Relaxed point defects in CH3ON5 (Cc)

Each is one defect in a periodic cell, named by the atoms that it adds and removes. Nearby atoms may have rearranged, and its site needn't be the most stable one. Unless it was free, the lattice is the bulk crystal's, which may come from another functional.

One interstitial N atom (C10H30N51O10, charge -1), loosely relaxed in r2SCAN+rVV10:
101
Lattice="-4.2936 0 9.2219 -5.8193 8.6648 -0.0058 -5.8193 -8.6648 -0.0058" pbc="T T T"
C -5.797 -4.734 0.049
C -5.824 5.552 0.004
C -5.845 2.086 0.062
C -5.678 -8.29 0.161
N -3.75 -0.951 0.233
N -9.472 -2.831 0.281
N -3.679 2.417 0.334
N -3.658 -4.331 0.392
N -9.359 0.603 0.646
N -5.554 -1.742 1.096
N -5.411 -5.229 1.23
N -5.445 1.593 1.244
N -5.435 5.037 1.178
N -9.92 -3.434 1.332
N -4.226 -1.53 1.283
N -11.206 -0.297 1.275
N -4.092 -4.975 1.423
N -4.113 1.815 1.39
N -9.907 -0.106 1.595
H -6.107 -2.281 1.871
H -11.875 -0.912 1.932
H -5.971 -5.788 1.981
H -6.028 1.055 2.027
H -6.019 4.529 1.966
O -6.804 6.941 2.782
O -6.666 -3.196 2.897
O -6.701 3.693 2.936
O -6.639 -6.673 2.973
H -3.479 -0.885 3.019
O -6.731 0.229 2.96
H -9.179 -2.635 3.086
H -3.36 2.566 3.131
H -9.221 4.369 3.13
H -9.342 0.73 3.2
N -12.681 -1.07 3.929
N -3.332 -0.449 3.927
N -9.109 -5.613 4.019
N -9.135 -2.23 4.021
N -6.784 -6.065 4.13
N -6.796 -2.612 4.067
N -6.873 0.855 4.112
N -9.222 1.254 4.073
N -6.81 4.289 4.104
N -9.133 4.776 4.064
H -9.961 -1.744 4.39
H -4.089 0.061 4.372
H -9.939 -5.21 4.453
H -10.019 1.732 4.495
H -9.916 5.298 4.458
C -7.94 8.193 4.48
C -7.94 -5.57 4.632
C -7.949 -2.134 4.595
C -8.026 1.339 4.629
C -7.942 4.806 4.636
N -11.634 -0.92 4.768
N -5.784 -2.419 4.94
N -5.854 1.077 4.976
N -11.605 2.779 5.014
N -5.787 4.434 4.973
N -13.382 0.038 5.649
N -7.588 -5.067 5.823
N -7.592 -1.632 5.786
N -12.072 -0.258 5.799
N -7.664 1.868 5.808
N -7.567 5.275 5.834
N -6.264 -1.827 5.982
N -6.336 1.688 6.004
N -12.089 3.384 6.047
N -6.246 5.032 6.02
H -8.742 -7.77 6.425
H -8.2 -1.077 6.527
H -8.18 -4.569 6.577
H -8.259 2.379 6.569
H -8.163 5.836 6.598
O -9.373 -7.163 6.913
O -8.933 -0.213 7.405
O -8.886 6.642 7.509
O -8.858 -3.615 7.574
H -11.46 -0.843 7.569
O -8.944 3.216 7.561
H -11.349 -4.333 7.749
H -5.568 -2.595 7.754
H -5.28 0.923 7.832
H -11.468 2.552 7.826
N -8.541 -6.787 8.032
N -11.379 -1.258 8.507
N -9.059 -0.784 8.582
N -11.285 -4.7 8.701
N -9.017 2.593 8.717
N -11.319 5.664 8.683
N -8.981 6.032 8.669
N -8.976 -4.157 8.763
N -5.336 0.597 8.798
N -11.346 2.14 8.751
H -12.17 -1.757 8.912
H -12.037 -5.292 9.049
N -14.619 0.954 8.985
C -10.204 -1.283 9.107
H -6.128 0.018 9.072
H -12.128 5.182 9.084
H -12.129 1.64 9.177

One interstitial N atom (C10H30N51O10, charge +2, atomic moments summing to 0.8 μB), loosely relaxed in r2SCAN+rVV10:
101
Lattice="-4.2936 0 9.2219 -5.8193 8.6648 -0.0058 -5.8193 -8.6648 -0.0058" pbc="T T T"
C -5.886 -8.299 0.029
C -5.803 -4.804 0.012
C -5.83 2.093 0.006
C -5.729 -1.34 0.084
N -3.612 2.152 0.124
N -3.643 -4.426 0.241
N -9.633 -2.42 0.155
N -9.547 0.719 0.338
N -3.547 -1.198 0.389
N -5.404 1.508 1.13
N -5.37 -5.265 1.194
N -11.319 -0.132 1.209
N -4.044 1.551 1.177
N -5.668 5.247 1.215
N -4.045 -5.024 1.317
N -5.384 -1.891 1.255
N -4.478 4.328 1.285
N -10.089 -2.955 1.385
N -4.043 -1.788 1.425
N -9.993 0.091 1.384
H -6.002 0.965 1.929
H -5.912 -5.808 1.97
H -6.001 -2.377 2.015
H -11.879 -0.657 2.011
H -6.557 4.285 2.245
O -6.739 0.196 2.82
O -6.601 -6.696 2.935
O -6.885 3.578 2.864
O -6.769 -3.192 2.969
H -3.308 2.555 3.005
O -6.639 7.148 3.025
H -9.282 0.872 3.063
H -9.357 4.335 3.094
H -9.194 -2.262 3.173
H -3.321 -0.884 3.157
N -9.094 -5.621 3.891
N -6.839 0.773 3.998
N -9.151 1.347 3.958
N -9.246 4.766 4.019
N -6.776 -6.099 4.085
N -6.826 -2.62 4.146
N -3.278 -0.447 4.077
N -6.946 4.205 4.051
N -9.123 -2.022 4.156
N -12.589 -0.879 4.163
H -9.937 -5.211 4.286
H -4.101 0.033 4.447
H -9.949 1.777 4.43
C -7.948 -5.595 4.55
C -7.969 1.294 4.54
H -10.043 5.252 4.454
H -9.9 -1.519 4.593
C -8.062 4.766 4.569
C -7.927 -2.064 4.716
C -7.92 8.298 4.666
N -5.813 0.887 4.875
N -5.889 4.352 4.877
N -5.796 -2.555 5.01
N -11.586 -0.692 5.048
N -11.626 2.728 5.005
N -7.575 1.73 5.746
N -7.62 5.255 5.741
N -7.649 -5.121 5.768
N -13.387 0.145 5.85
N -7.519 -1.655 5.922
N -6.257 1.474 5.933
N -6.295 4.988 5.907
N -12.157 3.32 6.023
N -6.214 -1.973 6.087
N -12.064 -0.071 6.072
H -8.151 5.795 6.446
H -8.26 -4.583 6.497
H -8.138 2.254 6.479
H -13.982 0.676 6.573
H -8.074 -1.083 6.699
O -9.136 6.715 7.401
O -8.948 -3.704 7.469
O -8.923 3.165 7.483
O -8.967 -7.16 7.563
H -5.685 -2.557 7.609
O -8.722 -0.248 7.644
H -5.606 0.814 7.731
H -11.38 -4.429 7.754
H -11.266 -0.725 7.827
H -11.444 2.663 7.812
N -8.997 -4.28 8.641
N -5.523 0.347 8.639
N -8.985 2.527 8.606
N -11.401 5.637 8.556
N -9.119 6.281 8.582
N -11.32 -4.765 8.715
N -14.866 0.904 8.71
N -11.209 -1.151 8.754
N -8.857 -0.916 8.767
N -11.346 2.311 8.77
H -12.04 -5.412 9.04
H -12.231 5.137 8.963
H -6.339 -0.089 9.074
H -12.043 -1.554 9.164
H -12.133 1.794 9.17
C -10.281 5.654 9.161

One interstitial N atom (C10H30N51O10, charge -2, atomic moments summing to 0.7 μB), loosely relaxed in r2SCAN+rVV10:
101
Lattice="-4.2936 0 9.2219 -5.8193 8.6648 -0.0058 -5.8193 -8.6648 -0.0058" pbc="T T T"
C -5.817 -4.78 0.064
N -3.667 -1.304 0.101
N -3.63 1.705 0.13
H -7.832 1.992 0.083
C -5.811 2.047 0.101
N -9.473 -2.628 0.248
N -3.587 -4.544 0.273
N -9.478 0.786 0.386
H -8.456 -4.624 0.785
N -5.453 -1.918 1.118
N -5.344 -5.31 1.232
N -4.099 -1.858 1.182
N -11.269 -0.11 1.173
N -4.117 1.165 1.186
N -5.456 1.38 1.204
N -5.526 5.145 1.168
N -9.928 -3.358 1.344
N -9.818 3.52 1.338
N -9.965 0.177 1.411
N -3.474 4.026 1.415
H -6.047 -2.444 1.897
H -11.865 -0.632 1.942
H -6.073 4.575 1.913
H -5.868 -5.818 2.021
H -6.065 0.923 1.991
H -9.045 -4.859 2.392
O -6.803 -3.24 2.789
O -6.733 7.213 2.907
H -9.355 -2.506 2.995
H -3.348 -0.661 3.021
O -6.771 0.134 2.984
O -6.72 3.71 2.956
O -6.404 -6.728 3.132
H -9.212 4.276 3.056
H -9.245 0.881 3.229
N -9.216 -2.092 3.923
N -6.911 -2.675 3.967
N -3.352 -0.407 4.006
N -9.192 4.706 3.985
N -8.922 -5.574 4.119
N -12.666 -0.852 4.065
N -6.821 0.794 4.125
N -6.859 4.349 4.101
N -9.14 1.267 4.166
N -6.592 -6.072 4.263
H -4.107 0.204 4.334
H -10.01 5.202 4.331
H -10 -1.632 4.385
C -8.033 -2.144 4.507
H -9.909 1.813 4.57
C -8.02 4.829 4.598
C -7.982 8.333 4.585
C -7.789 -5.547 4.743
H -9.661 -5.135 4.672
C -7.923 1.335 4.689
N -5.89 -2.545 4.839
N -11.655 -0.694 4.939
N -5.766 0.983 4.944
N -5.858 4.598 4.979
N -11.434 2.737 5.164
N -7.654 -1.699 5.711
N -13.444 0.141 5.779
N -7.708 5.373 5.783
N -6.338 -1.957 5.898
N -7.516 1.861 5.852
N -7.4 -5.061 5.959
N -12.124 -0.095 5.981
N -6.188 1.621 5.985
N -6.371 5.216 5.991
N -11.909 3.351 6.2
H -8.255 -1.175 6.493
H -14.023 0.691 6.57
H -8.356 5.995 6.615
H -8.014 -4.516 6.66
H -8.17 2.413 6.753
O -8.973 -0.395 7.395
O -8.812 -7.168 7.54
O -8.95 6.724 7.454
O -8.852 -3.671 7.557
O -8.828 3.015 7.589
H -5.589 -2.578 7.699
H -5.516 0.877 7.709
H -11.448 -0.834 7.754
H -11.347 -4.26 7.937
H -11.38 2.812 7.956
N -5.392 0.256 8.515
N -9.033 -0.999 8.562
N -11.325 5.64 8.606
N -9.005 6.068 8.617
N -8.938 -4.317 8.707
N -11.385 -1.185 8.711
N -14.761 0.888 8.693
N -8.949 2.26 8.674
N -11.327 -4.702 8.859
H -6.223 -0.141 8.946
N -11.303 2.455 8.919
H -12.111 5.095 8.977
H -12.171 -1.747 9.064
C -10.078 -8.33 9.182
C -10.163 -1.394 9.181
C -10.139 5.587 9.182

C in place of one O atom (C11H30N50O9, charge -2), loosely relaxed in r2SCAN+rVV10:
100
Lattice="-4.2936 0 9.2219 -5.8193 8.6648 -0.0058 -5.8193 -8.6648 -0.0058" pbc="T T T"
C -5.661 -1.43 0.083
N -9.519 0.635 0.091
C -5.786 5.542 0.068
N -3.89 2.49 0.181
N -3.688 -4.514 0.347
N -9.437 -2.761 0.278
N -3.522 -1.13 0.596
N -5.649 1.587 1.036
N -11.291 -0.076 1.111
N -5.487 -5.364 1.155
N -9.946 0.06 1.235
N -4.332 1.871 1.226
N -5.374 -1.942 1.289
N -5.356 5.089 1.251
N -4.17 -5.118 1.387
N -9.835 -3.355 1.353
N -4.063 -1.738 1.592
H -6.23 1.01 1.82
H -6.102 -5.911 1.881
H -11.881 -0.507 1.891
H -5.972 -2.467 2.036
H -5.93 4.557 2.031
O -6.885 0.195 2.721
O -6.917 -6.727 2.791
H -9.461 0.844 2.762
O -6.707 3.742 2.939
H -3.608 2.553 3.028
O -6.942 7.375 2.975
O -6.51 -3.305 3.102
H -8.928 -2.66 3.109
H -9.261 4.361 3.157
N -9.365 1.329 3.684
N -9.313 -5.588 3.89
N -7.056 0.815 3.875
N -7.012 -6.131 3.957
N -8.963 -2.237 4.036
H -3.384 -0.232 4.048
H -10.179 1.763 4.117
N -6.834 4.354 4.101
N -9.182 4.712 4.111
N -6.652 -2.611 4.213
N -12.476 -0.848 4.181
H -9.824 -1.71 4.299
C -8.223 1.326 4.336
H -10.117 -5.175 4.36
C -8.131 -5.579 4.478
H -9.946 5.268 4.496
C -7.975 4.833 4.646
C -7.821 -2.116 4.683
N -11.235 -0.876 4.709
N -6.069 1.004 4.783
N -11.796 2.726 4.792
N -3.016 -0.209 4.992
N -5.816 4.54 4.966
N -5.676 -2.414 5.12
C -13.323 -0.339 5.115
N -7.73 -5.029 5.632
N -7.908 1.804 5.553
N -6.407 -5.277 5.822
H -3.46 0.392 5.752
N -6.583 1.603 5.799
N -7.612 5.327 5.836
N -7.512 -1.592 5.881
N -11.325 -0.4 5.921
N -6.284 5.134 6.013
N -6.189 -1.796 6.127
N -12.596 -0.063 6.209
H -8.497 2.318 6.307
H -8.294 -4.554 6.451
H -8.25 5.89 6.643
H -8.09 -1.074 6.693
H -8.148 -6.862 7.062
C -9.181 -7.145 7.291
O -9.123 3.192 7.359
O -8.842 -3.724 7.531
H -11.568 2.414 7.537
O -8.958 6.602 7.498
H -11.371 -4.429 7.675
H -11.049 -0.988 7.669
H -5.59 0.874 7.707
H -5.57 -2.649 7.846
O -8.564 -0.275 7.754
N -14.913 0.913 8.489
N -11.512 2.017 8.473
N -9.21 2.607 8.534
N -11.334 -4.752 8.642
N -11.091 -1.328 8.641
N -8.98 -4.369 8.67
N -5.603 0.616 8.698
N -11.286 5.563 8.75
N -8.976 6.036 8.686
H -12.314 1.449 8.839
H -12.081 -5.376 8.946
N -8.769 -0.94 8.875
H -11.948 -1.751 8.99
H -6.351 0.023 9.042
C -10.331 2.043 9.057
C -10.186 -8.239 9.187
C -10.123 -4.89 9.172
H -12.079 5.068 9.162

C in place of one O atom (C11H30N50O9, charge -1, atomic moments summing to 0.6 μB), loosely relaxed in r2SCAN+rVV10:
100
Lattice="-4.2936 0 9.2219 -5.8193 8.6648 -0.0058 -5.8193 -8.6648 -0.0058" pbc="T T T"
C -5.791 5.535 0.048
C -5.694 -1.411 0.056
N -9.579 0.638 0.23
N -3.815 2.47 0.239
N -3.733 -4.493 0.277
N -9.447 -2.768 0.262
N -3.561 -1.098 0.562
N -5.515 -5.321 1.135
N -11.375 -0.159 1.14
N -5.579 1.581 1.097
N -5.367 5.081 1.234
N -4.189 -5.097 1.321
N -9.851 -3.352 1.34
N -5.41 -1.911 1.269
N -10.034 0.035 1.286
N -4.262 1.851 1.282
N -4.101 -1.697 1.565
H -6.11 -5.872 1.892
H -6.175 1.02 1.892
H -6.001 -2.448 2.018
H -11.995 -0.646 1.959
H -5.942 4.546 2.023
O -6.851 -6.713 2.799
O -6.851 0.23 2.782
H -9.392 0.85 2.908
O -6.692 3.738 2.927
O -6.925 7.324 2.908
H -3.562 2.576 3.024
O -6.519 -3.306 3.069
H -8.948 -2.677 3.105
H -9.238 4.395 3.111
H -3.383 -0.307 3.824
N -9.299 1.374 3.785
N -9.266 -5.577 3.894
N -6.995 0.843 3.944
N -6.964 -6.124 3.969
N -8.969 -2.245 4.028
N -12.497 -0.861 4.114
N -6.825 4.351 4.088
N -9.169 4.744 4.065
N -6.657 -2.625 4.189
H -10.123 1.789 4.22
H -9.823 -1.726 4.305
H -10.069 -5.145 4.351
C -8.148 1.359 4.429
H -9.938 5.296 4.449
C -8.087 -5.574 4.485
C -7.969 4.84 4.617
C -7.821 -2.126 4.667
N -11.279 -0.873 4.692
N -3.068 -0.246 4.786
N -5.998 1.01 4.844
N -11.762 2.716 4.825
C -13.383 -0.343 4.997
N -5.81 4.52 4.96
N -5.679 -2.422 5.092
H -3.596 0.322 5.455
N -7.823 1.829 5.642
N -7.702 -5.049 5.657
N -7.615 5.329 5.813
N -6.383 -5.305 5.858
N -7.505 -1.602 5.862
N -11.433 -0.376 5.886
N -6.501 1.604 5.871
N -6.291 5.114 6
N -6.182 -1.805 6.105
N -12.717 -0.036 6.118
H -8.278 -4.541 6.438
H -8.408 2.346 6.402
H -8.241 5.878 6.601
H -8.087 -1.086 6.659
H -8.078 -6.872 7.221
C -9.118 -7.179 7.37
O -9.041 3.211 7.427
O -8.937 -3.71 7.472
O -8.957 6.617 7.489
H -11.091 -0.989 7.641
H -11.496 2.447 7.597
H -11.458 -4.359 7.678
O -8.601 -0.266 7.713
H -5.668 0.844 7.725
H -5.569 -2.659 7.819
N -11.434 2.053 8.535
N -11.385 -4.756 8.617
N -9.049 -4.32 8.63
N -11.129 -1.323 8.615
N -14.934 0.87 8.581
N -9.132 2.609 8.592
N -5.617 0.469 8.674
N -11.292 5.566 8.731
N -8.982 6.036 8.667
N -8.807 -0.918 8.839
H -12.208 1.487 8.898
H -12.166 -5.298 8.988
H -11.968 -1.791 8.953
H -6.398 -0.036 9.088
C -10.248 2.052 9.122
H -12.086 5.074 9.139
C -10.233 -8.31 9.202
C -10.184 -4.832 9.167

C in place of one N atom (C11H30N49O10, charge -1), loosely relaxed in r2SCAN+rVV10:
100
Lattice="-4.2936 0 9.2219 -5.8193 8.6648 -0.0058 -5.8193 -8.6648 -0.0058" pbc="T T T"
C -5.704 -8.275 0.027
C -5.82 -4.842 0.023
H -1.907 -0.111 0.015
C -5.845 2.095 0.02
N -9.52 -2.738 0.262
N -3.679 2.439 0.332
N -3.676 -4.446 0.373
N -3.736 -1.045 0.356
N -9.361 0.802 0.35
N -5.56 -1.848 1.147
N -5.448 -5.287 1.231
N -11.122 -0.076 1.22
N -5.452 1.605 1.208
N -5.476 5.112 1.16
N -9.968 -3.324 1.321
N -4.134 -5.035 1.426
N -4.239 -1.642 1.381
N -9.795 0.171 1.428
N -4.126 1.834 1.381
H -6.156 -2.375 1.906
H -11.686 -0.613 1.936
H -6.048 4.591 1.941
H -6.03 -5.86 1.981
H -6.022 1.06 1.988
O -6.731 -6.693 2.91
O -6.784 -3.233 2.899
O -6.716 3.716 2.908
O -6.706 7.09 2.929
O -6.657 0.213 2.956
H -9.243 0.849 3.04
H -9.265 -2.554 3.088
H -3.422 2.577 3.13
H -9.241 4.369 3.126
H -3.388 -0.87 3.163
N -9.157 -5.625 4.03
N -9.202 -2.169 4.031
N -9.15 1.293 3.975
N -6.836 -6.079 4.067
N -6.88 -2.624 4.06
N -12.612 -0.945 4.076
N -3.287 -0.442 4.079
N -6.821 0.842 4.101
N -6.827 4.298 4.082
N -9.149 4.785 4.054
H -9.962 -5.144 4.434
H -10 -1.649 4.418
H -9.957 1.763 4.386
H -4.068 0.062 4.489
H -9.934 5.301 4.451
C -7.968 -5.571 4.605
C -8.011 -2.112 4.601
C -7.983 1.345 4.587
C -7.955 4.817 4.622
C -7.895 8.278 4.634
N -5.852 -2.456 4.918
N -11.57 -0.761 4.913
N -11.628 2.763 4.919
N -5.802 4.442 4.95
N -5.828 1.03 4.999
N -7.588 -5.067 5.786
N -7.632 -1.625 5.791
N -13.342 0.149 5.794
N -7.648 1.847 5.787
N -7.574 5.282 5.818
N -12.02 -0.106 5.944
N -6.305 -1.856 5.967
N -6.328 1.634 6.023
N -12.082 3.374 5.962
N -6.254 5.038 6.003
H -8.247 2.368 6.544
H -8.174 -4.566 6.566
H -8.208 -1.081 6.574
H -8.185 5.839 6.591
H -14.09 0.994 6.824
O -8.931 6.627 7.447
O -8.742 -7.065 7.525
O -8.87 -3.725 7.545
O -8.855 -0.241 7.524
O -8.911 3.215 7.538
H -11.414 -0.812 7.639
H -11.377 -4.409 7.726
H -5.629 -2.594 7.724
H -11.412 2.546 7.762
H -5.604 0.769 7.853
N -11.338 -1.309 8.535
N -11.347 5.586 8.611
N -9.027 6.072 8.634
N -11.297 -4.827 8.654
N -8.986 -4.317 8.714
N -9.019 -0.857 8.677
N -5.425 0.316 8.743
C -14.66 0.951 8.693
N -11.336 2.136 8.693
N -9.004 2.607 8.7
H -12.088 -5.339 9.047
H -12.17 -1.721 8.958
H -12.151 5.13 9.045
H -12.147 1.622 9.107
C -10.18 -1.354 9.165
C -10.159 5.576 9.186

H in place of one O atom (C10H31N50O9, charge +1), loosely relaxed in r2SCAN+rVV10:
100
Lattice="-4.2936 0 9.2219 -5.8193 8.6648 -0.0058 -5.8193 -8.6648 -0.0058" pbc="T T T"
C -5.833 -4.789 0.01
C -5.798 -1.379 0.042
C -5.753 2.132 0.029
C -5.832 5.648 0.011
N -9.614 0.946 0.113
N -9.486 -2.656 0.311
N -3.671 -4.429 0.351
N -3.647 -1.003 0.399
N -3.598 2.487 0.369
N -11.316 0.038 1.044
N -5.471 -5.229 1.225
N -5.433 -1.843 1.246
N -10.001 0.32 1.155
N -5.381 1.641 1.219
N -5.426 5.148 1.188
N -4.147 -4.996 1.406
N -9.922 -3.28 1.35
N -4.114 -1.599 1.444
N -4.059 1.876 1.407
H -11.893 -0.493 1.885
H -5.997 4.581 1.944
H -6.056 -5.767 2.018
H -6.016 -2.394 2.014
H -5.967 1.113 1.982
O -6.769 7.387 2.743
O -6.686 -6.654 2.926
O -6.689 0.261 2.945
O -6.696 3.717 2.876
O -6.682 -3.256 2.954
H -9.18 -2.566 3.091
H -3.51 -0.913 3.11
H -9.169 0.975 3.069
H -3.393 2.619 3.119
H -9.248 4.325 3.097
N -9.111 -2.116 4.004
N -12.695 -0.82 3.964
N -9.124 1.373 4.003
N -6.815 4.307 4.044
N -9.152 4.747 4.024
N -6.831 -6.125 4.123
N -9.151 -5.647 4.052
N -6.808 -2.661 4.121
N -3.415 -0.572 4.074
N -6.811 0.853 4.11
H -9.947 -5.132 4.432
H -9.906 -1.605 4.38
H -9.94 1.833 4.409
H -4.214 -0.123 4.528
H -9.954 5.213 4.455
C -7.942 -2.113 4.621
C -7.952 1.386 4.617
C -7.961 4.788 4.588
C -8.037 8.134 4.604
C -7.976 -5.632 4.657
N -11.657 -0.714 4.828
N -5.796 4.464 4.92
N -5.801 -2.532 5.011
N -5.806 0.971 5
N -11.649 2.67 5.017
N -7.582 -1.638 5.822
N -7.601 1.854 5.823
N -7.587 5.255 5.789
N -7.635 -5.216 5.892
N -13.472 -0.229 5.863
N -6.27 -1.907 6.038
N -12.109 -0.377 5.98
N -6.288 1.581 6.034
N -6.26 5.043 5.976
N -12.123 3.227 6.077
H -8.171 5.75 6.532
H -8.213 -4.564 6.638
H -8.167 -1.105 6.592
H -8.184 2.414 6.605
H -14.019 -0.502 6.709
O -8.867 -3.732 7.501
O -8.907 6.751 7.509
O -8.833 -0.266 7.575
O -8.797 3.256 7.56
H -9.112 -7.054 7.666
H -11.397 -4.333 7.722
H -11.325 -0.985 7.72
H -5.883 0.885 7.729
H -5.607 -2.572 7.754
H -11.321 2.621 7.754
N -9.172 -7.588 8.522
N -11.293 -4.83 8.61
N -5.662 0.46 8.639
N -8.981 -4.305 8.687
N -11.272 -1.354 8.669
N -8.951 -0.868 8.738
N -11.232 2.18 8.673
N -8.911 2.646 8.722
N -11.323 5.685 8.681
N -9.003 6.184 8.699
C -10.262 -8.15 9.103
H -12.112 -5.252 9.06
H -12.079 -1.829 9.077
H -6.391 -0.069 9.135
H -12.043 1.726 9.086
H -12.106 5.183 9.1

H in place of one N atom (C10H31N49O10, charge -2), relaxed in r2SCAN+rVV10:
100
Lattice="-4.2936 0 9.2219 -5.8193 8.6648 -0.0058 -5.8193 -8.6648 -0.0058" pbc="T T T"
C -5.886 5.619 0.034
C -5.819 -4.852 0.06
N -0.785 0.499 0.111
N -9.522 -2.792 0.252
N -3.732 -0.975 0.323
N -3.492 2.334 0.345
N -3.685 -4.436 0.442
H -8.918 0.012 0.535
C -11.128 0.445 0.508
H -1.474 -0.041 0.618
N -5.544 -1.851 1.08
N -5.37 1.727 1.173
N -5.472 5.108 1.199
N -5.471 -5.27 1.282
N -9.951 -3.392 1.314
N -4.234 -1.589 1.337
N -4.029 1.788 1.383
N -4.158 -5.018 1.489
N -10.658 -0.078 1.599
H -6.141 -2.349 1.849
H -6.004 1.208 1.844
H -6.067 -5.853 2.006
H -6.038 4.592 1.977
H -11.417 -0.548 2.108
O -6.913 0.227 2.734
O -6.844 -6.675 2.912
O -6.805 -3.187 2.874
O -6.915 7.015 2.864
H -9.271 -2.495 3.041
H -9.533 0.809 2.991
O -6.72 3.723 2.974
H -3.493 -0.867 3.132
H -3.51 2.501 3.171
H -9.247 4.361 3.184
N -7.03 0.798 3.912
N -9.354 1.296 3.885
N -6.909 -2.592 4.042
N -9.228 -2.12 3.988
N -12.755 -1.01 4.001
N -6.934 -6.066 4.07
N -9.274 -5.751 4.101
N -3.43 -0.549 4.096
N -6.834 4.325 4.135
N -9.165 4.769 4.117
H -10.131 1.772 4.338
H -10.045 -1.612 4.358
H -4.164 0.07 4.432
H -10.071 -5.238 4.48
C -8.157 1.318 4.454
H -9.938 5.329 4.477
C -8.071 -5.616 4.639
C -8.044 -2.082 4.578
C -8.009 8.222 4.602
C -7.963 4.844 4.668
N -11.683 -0.816 4.798
N -5.992 0.98 4.765
N -5.891 -2.45 4.918
N -11.708 2.843 4.883
N -5.814 4.483 5.003
N -7.768 1.812 5.645
N -13.426 0.096 5.747
N -7.679 -5.082 5.805
N -7.678 -1.62 5.782
N -12.1 -0.156 5.849
N -6.439 1.589 5.812
N -6.336 -5.219 5.936
N -7.585 5.338 5.853
N -6.354 -1.861 5.969
N -6.267 5.096 6.045
H -8.261 2.394 6.514
H -8.243 -4.569 6.6
H -8.259 -1.027 6.58
H -8.197 5.883 6.613
H -14.399 0.742 7.01
O -8.861 -0.218 7.47
O -8.548 3.243 7.536
O -8.989 6.656 7.492
O -9.19 -7.351 7.579
O -8.856 -3.723 7.6
H -11.421 -0.848 7.578
H -11.369 -4.444 7.754
H -5.652 -2.549 7.802
H -11.116 2.912 7.781
H -5.233 0.666 8.345
N -11.286 -1.443 8.408
N -9.009 -0.83 8.63
N -11.291 -4.852 8.684
N -11.178 2.506 8.715
N -8.76 2.621 8.692
N -11.391 5.723 8.735
N -9.053 6.082 8.67
N -8.978 -4.328 8.765
H -12.118 -1.839 8.843
N -13.24 0.581 8.906
N -14.528 1.157 8.915
H -12.051 -5.435 9.05
H -12.541 1.341 8.98
C -10.158 -1.382 9.087
H -12.153 5.154 9.108
C -10.006 2.293 9.197

O in place of one H atom (C10H29N50O11, charge -1), loosely relaxed in r2SCAN+rVV10:
100
Lattice="-4.2936 0 9.2219 -5.8193 8.6648 -0.0058 -5.8193 -8.6648 -0.0058" pbc="T T T"
C -5.888 2.088 0.047
C -5.802 -8.229 0.137
C -5.844 -4.635 0.122
N -9.494 -2.851 0.207
N -3.787 -0.919 0.25
N -3.715 2.426 0.31
N -3.688 -4.273 0.422
N -9.492 0.824 0.524
N -5.601 -1.684 1.112
N -5.43 5.005 1.144
N -11.208 -0.313 1.152
N -5.476 1.616 1.234
N -5.444 -5.132 1.294
N -4.276 -1.468 1.31
N -4.095 5.211 1.276
N -9.897 -0.057 1.395
N -4.145 1.842 1.376
N -4.119 -4.901 1.464
H -5.998 7.685 1.791
H -6.13 -2.244 1.886
H -5.999 4.516 1.948
H -5.993 -5.703 2.036
H -6.036 1.08 2.021
O -6.851 6.869 2.606
O -6.553 -3.214 2.932
O -6.678 3.676 2.943
O -6.636 -6.655 3.018
H -9.043 -2.707 3.003
O -6.69 0.224 2.992
H -3.557 -0.831 3.064
H -9.227 4.394 3.134
H -9.259 0.765 3.171
H -3.359 2.569 3.157
N -6.826 7.478 3.778
N -9.054 -2.26 3.918
N -3.276 -0.409 3.947
N -9.114 -5.583 4.03
N -6.734 -2.631 4.095
N -6.832 0.844 4.144
N -9.174 1.246 4.068
N -6.797 4.273 4.109
N -9.119 4.79 4.071
N -6.803 -6.082 4.191
H -9.931 -1.822 4.24
H -9.95 -5.176 4.449
C -7.845 8.106 4.376
N -11.537 -1.108 4.535
H -3.944 0.086 4.532
H -9.989 1.692 4.488
H -9.896 5.3 4.493
C -7.911 -2.16 4.568
C -7.989 1.33 4.65
C -7.926 4.796 4.642
C -7.961 -5.576 4.675
N -5.765 -2.43 5.009
N -5.819 1.049 5.017
N -5.781 4.399 4.993
N -11.634 2.743 5.09
N -13.153 -0.085 5.528
N -11.85 -0.435 5.624
N -7.623 -1.655 5.776
N -7.636 1.85 5.833
N -7.556 5.255 5.845
N -7.624 -5.075 5.871
N -6.302 -1.845 6.027
N -6.308 1.66 6.042
N -6.241 4.995 6.041
N -12.132 3.351 6.113
O -13.781 0.635 6.384
H -8.247 -1.112 6.504
H -8.217 -4.572 6.612
H -8.25 2.371 6.589
H -8.182 5.825 6.604
O -8.949 -0.218 7.4
O -8.95 6.596 7.446
H -11.437 -0.897 7.522
O -8.982 3.184 7.527
O -8.904 -3.574 7.607
H -11.393 -4.262 7.817
H -5.622 -2.605 7.766
H -11.497 2.548 7.804
H -5.509 1.061 7.907
O -9.016 -6.569 8.095
N -11.407 -1.225 8.495
N -9.085 -0.766 8.585
N -9.018 6 8.615
N -11.387 2.138 8.734
N -9.057 2.58 8.694
N -11.35 5.636 8.685
N -11.339 -4.579 8.788
N -9.021 -4.082 8.812
N -5.481 0.6 8.817
H -12.195 -1.748 8.876
N -14.841 1.172 8.971
H -12.081 -5.185 9.133
C -10.236 -1.253 9.109
H -6.245 -0.022 9.068
H -12.16 5.179 9.114
H -12.186 1.657 9.164
C -10.139 5.521 9.2
